Relaxed structures from a DFT study of Fe on Si's site in Si (Fd-3m)

They can include metastable forms and reference structures, such as a clean host or a free molecule. Learned potentials proposed many of the starting structures, and made any amorphous part.

A periodic cell (FeSi215, net moment 4 μB), relaxed in HSE06:
216
Lattice="16.3327 0 0 0 0 16.3327 0 -16.3327 0" pbc="T T T"
Si 0.681 -15.652 0.682
Si 6.126 -15.652 0.675
Si 11.565 -15.652 0.683
Si 3.407 -12.93 0.68
Si 8.845 -12.931 0.679
Si 14.29 -12.928 0.684
Si 0.683 -10.201 0.686
Si 6.125 -10.208 0.68
Si 11.567 -10.21 0.681
Si 3.404 -7.484 0.678
Si 8.846 -7.486 0.681
Si 14.288 -7.493 0.689
Si 0.681 -4.765 0.682
Si 6.126 -4.763 0.678
Si 11.564 -4.764 0.683
Si 3.406 -2.042 0.681
Si 8.842 -2.042 0.679
Si 14.289 -2.043 0.683
Si 4.77 -14.291 2.039
Si 10.204 -14.292 2.044
Si 15.653 -14.29 2.041
Si 2.045 -11.568 2.039
Si 7.486 -11.569 2.041
Si 12.928 -11.57 2.044
Si 4.764 -8.846 2.041
Si 10.208 -8.847 2.042
Si 15.652 -8.848 2.042
Si 2.044 -6.124 2.04
Si 7.486 -6.124 2.041
Si 12.927 -6.126 2.042
Si 4.768 -3.402 2.041
Si 10.202 -3.403 2.041
Si 15.652 -3.404 2.041
Si 2.045 -0.68 2.04
Si 7.486 -0.68 2.042
Si 12.928 -0.681 2.042
Si 3.408 -15.652 3.398
Si 8.848 -15.653 3.408
Si 14.291 -15.652 3.4
Si 0.683 -12.927 3.398
Si 6.129 -12.931 3.404
Si 11.567 -12.932 3.404
Si 3.406 -10.209 3.403
Si 8.848 -10.209 3.403
Si 14.289 -10.203 3.398
Si 0.684 -7.492 3.394
Si 6.125 -7.486 3.402
Si 11.567 -7.486 3.405
Si 3.407 -4.763 3.4
Si 8.845 -4.764 3.405
Si 14.29 -4.766 3.4
Si 0.683 -2.043 3.399
Si 6.129 -2.042 3.404
Si 11.566 -2.042 3.401
Si 15.658 -11.555 4.749
Si 15.649 -6.141 4.747
Si 2.048 -14.288 4.755
Si 7.486 -14.293 4.769
Si 12.934 -14.291 4.763
Si 4.767 -11.57 4.764
Si 10.208 -11.571 4.766
Si 2.046 -8.845 4.761
Si 7.487 -8.847 4.764
Si 12.928 -8.848 4.765
Si 4.766 -6.123 4.764
Si 10.207 -6.124 4.766
Si 2.043 -3.405 4.759
Si 7.489 -3.401 4.769
Si 12.927 -3.404 4.758
Si 4.767 -0.68 4.761
Si 10.214 -0.681 4.769
Si 15.654 -0.681 4.758
Si 6.122 -15.653 6.129
Si 11.584 -15.655 6.132
Si 0.686 -15.648 6.11
Si 3.404 -12.93 6.124
Si 8.852 -12.935 6.129
Si 14.291 -12.905 6.1
Si 0.683 -10.203 6.121
Si 6.129 -10.21 6.125
Si 11.567 -10.208 6.126
Si 3.408 -7.487 6.124
Si 8.846 -7.484 6.126
Si 14.29 -7.488 6.123
Si 0.684 -4.792 6.096
Si 6.123 -4.76 6.128
Si 11.571 -4.763 6.126
Si 3.402 -2.04 6.119
Si 8.853 -2.041 6.131
Si 14.296 -2.048 6.114
Si 15.671 -14.249 7.444
Si 15.647 -3.446 7.443
Si 4.754 -14.297 7.491
Si 10.218 -14.296 7.492
Si 2.048 -11.56 7.482
Si 7.486 -11.575 7.488
Si 12.933 -11.567 7.486
Si 4.771 -8.845 7.485
Si 10.205 -8.848 7.487
Si 15.653 -8.846 7.484
Si 2.042 -6.128 7.483
Si 7.489 -6.119 7.488
Si 12.928 -6.129 7.486
Si 4.757 -3.399 7.488
Si 10.221 -3.396 7.493
Si 2.028 -0.686 7.478
Si 7.487 -0.68 7.489
Si 12.964 -0.684 7.498
Si 3.383 -15.658 8.85
Si 8.852 -15.655 8.85
Si 14.336 -15.593 8.8
Si 0.685 -12.914 8.841
Si 6.122 -12.935 8.848
Si 11.581 -12.933 8.85
Si 3.409 -10.203 8.846
Si 8.847 -10.212 8.847
Si 14.291 -10.204 8.847
Si 0.682 -7.487 8.846
Si 6.128 -7.482 8.847
Si 11.565 -7.487 8.847
Si 3.393 -4.761 8.847
Si 8.852 -4.758 8.849
Si 14.292 -4.771 8.844
Si 0.65 -2.083 8.78
Si 6.121 -2.04 8.848
Si 11.592 -2.039 8.858
Si 2.024 -14.287 10.208
Si 7.486 -14.294 10.208
Si 12.957 -14.296 10.213
Si 4.765 -11.568 10.207
Si 10.212 -11.572 10.209
Si 15.653 -11.562 10.208
Si 2.045 -8.846 10.207
Si 7.486 -8.848 10.208
Si 12.928 -8.846 10.208
Si 4.761 -6.122 10.207
Si 10.207 -6.126 10.209
Si 15.652 -6.129 10.208
Si 2.014 -3.396 10.199
Si 7.486 -3.399 10.208
Si 12.949 -3.406 10.219
Si 4.754 -0.68 10.206
Si 10.218 -0.681 10.209
Fe 15.654 -0.697 10.215
Si 6.12 -15.654 11.566
Si 11.59 -15.662 11.567
Si 0.642 -15.584 11.607
Si 3.398 -12.927 11.566
Si 8.851 -12.936 11.568
Si 14.292 -12.915 11.576
Si 0.682 -10.204 11.57
Si 6.127 -10.21 11.569
Si 11.565 -10.204 11.57
Si 3.406 -7.486 11.569
Si 8.842 -7.484 11.569
Si 14.29 -7.488 11.57
Si 0.676 -4.769 11.572
Si 6.119 -4.757 11.567
Si 11.572 -4.768 11.569
Si 14.312 -2.09 11.625
Si 3.378 -2.034 11.558
Si 8.851 -2.04 11.568
Si 4.755 -14.294 12.925
Si 10.22 -14.298 12.924
Si 2.041 -11.566 12.931
Si 7.487 -11.575 12.928
Si 12.925 -11.561 12.933
Si 4.768 -8.847 12.929
Si 10.201 -8.846 12.931
Si 15.652 -8.846 12.931
Si 2.043 -6.127 12.929
Si 7.482 -6.119 12.928
Si 12.929 -6.13 12.934
Si 4.749 -3.394 12.921
Si 10.214 -3.401 12.929
Si 2.007 -0.677 12.917
Si 7.485 -0.68 12.926
Si 12.945 -0.691 12.937
Si 15.641 -14.248 12.973
Si 15.652 -3.444 12.971
Si 3.388 -15.653 14.284
Si 8.851 -15.654 14.286
Si 14.289 -15.65 14.301
Si 0.683 -12.903 14.317
Si 6.122 -12.934 14.287
Si 11.569 -12.931 14.291
Si 3.406 -10.206 14.29
Si 8.844 -10.211 14.291
Si 14.29 -10.204 14.294
Si 0.681 -7.487 14.292
Si 6.126 -7.484 14.29
Si 11.564 -7.488 14.292
Si 3.4 -4.762 14.289
Si 8.847 -4.761 14.288
Si 14.287 -4.792 14.319
Si 0.675 -2.046 14.297
Si 6.119 -2.04 14.284
Si 11.57 -2.041 14.297
Si 7.488 -14.293 15.646
Si 4.766 -11.57 15.65
Si 4.764 -6.123 15.65
Si 7.482 -3.4 15.647
Si 4.759 -0.68 15.646
Si 2.04 -14.289 15.654
Si 12.926 -14.29 15.658
Si 10.206 -11.571 15.652
Si 15.648 -11.553 15.667
Si 2.044 -8.847 15.651
Si 7.485 -8.847 15.652
Si 12.927 -8.846 15.654
Si 10.205 -6.123 15.651
Si 15.654 -6.141 15.668
Si 2.043 -3.402 15.654
Si 12.928 -3.406 15.657
Si 10.205 -0.681 15.655
Si 15.651 -0.68 15.657
